Crystal record: SrCo2O6 (P-31m)

SrCo2O6 was modelled from SrIr2O6 (P-31m; itself a constructed crystal) by replacing Ir by Co.

Method
Structure relaxed by r2SCAN in our DFT code. Relaxed separately: the hybrid HSE06 (our DFT code), PBEsol (our DFT code) and the machine-learned potential SevenNet-l3i5.

Computing times, on virtual CPUs of a shared AMD EPYC server
Method | k-points | One run
r2SCAN (our DFT code) | 7×7×6 | 53 s on 1 CPU
PBEsol (our DFT code) | 7×7×6 | 40 s on 1 CPU
r2SCAN+SOC (VASP) | 7×7×6 | not given
r2SCAN-L (VASP) | 7×7×6 | not given
HSE06 (our DFT code) | 7×7×6 | 50 s on 8 CPUs
SevenNet-l3i5 | n/a | under 1 s on 1 CPU
PBEsol+DMFT (w2dynamics) | 10×10×8 | not given
One run is the wall time to compute the 9-atom cell from scratch, at fixed geometry with those k-points, plus any analysis of its bands, orbitals and charges, which differs between methods. DMFT's k-points and times are for primitive cells, which can have fewer atoms, and one run covers its bands and all the iterations of its loop.

HSE06 tends to make a metal's bands too wide and its moments too large, so a GGA is often nearer to measurement. The density of states is a broadened average over interpolated bands, and can be 20% or more from the value at the Fermi level itself. Bulk SrCo2O6 was computed with parallel spins. At its relaxed geometry under PBEsol, the lower of two antiparallel starts ends within 15 meV per magnetic atom, so the true order is left open.

Structure
data_SrCo2O6
_symmetry_space_group_name_H-M 'P-31m'
_symmetry_Int_Tables_number 162
_cell_length_a 4.84
_cell_length_b 4.84
_cell_length_c 5.399
_cell_angle_alpha 90
_cell_angle_beta 90
_cell_angle_gamma 120
loop_
_atom_site_label
_atom_site_fract_x
_atom_site_fract_y
_atom_site_fract_z
O1 0 0.385 0.3099
Sr1 0 0 0
Co1 0.3333 0.6667 0.5

Stability
At 0 K, r2SCAN finds it unstable, with imaginary vibration at the zone centre (down to 140i cm⁻¹), though PBEsol finds no imaginary vibration at the zone centre.

Properties
Property | r2SCAN | HSE06 | PBEsol | SevenNet-l3i5
Formation energy (eV/atom) | −1.433 | −1.099 | −1.353 | n/a
Spin moment per atom (μB) | 0.44 | 0.44 | 0.44 | n/a
Volume per atom (Å³) | 12.17 | 12.14 | 12.06 | 12.29
Bulk modulus (GPa) | n/a | n/a | 113 | 84
Density of states within 0.4 eV of E_F (states/eV per atom) | 0.39 | 0.13 | 0.51 | n/a
Shear modulus (GPa) | n/a | n/a | 46 | 30

It has no band gap in r2SCAN, and the states at the Fermi level are mainly O p and Co d. It has none in HSE06 either. Dynamical mean-field theory (PBEsol+DMFT in w2dynamics; U = 8.1 eV and J = 0.88 eV on Co d; a static U of 8 eV on O p) describes the paramagnet at 600 K. Such results depend on U and J, and some true Mott insulators stay metals. The paramagnet is a metal whose quasiparticles are damped, so its mass enhancement is rough. It has a mass enhancement of 2.7 and unscreened d moments of up to 1.4 μB.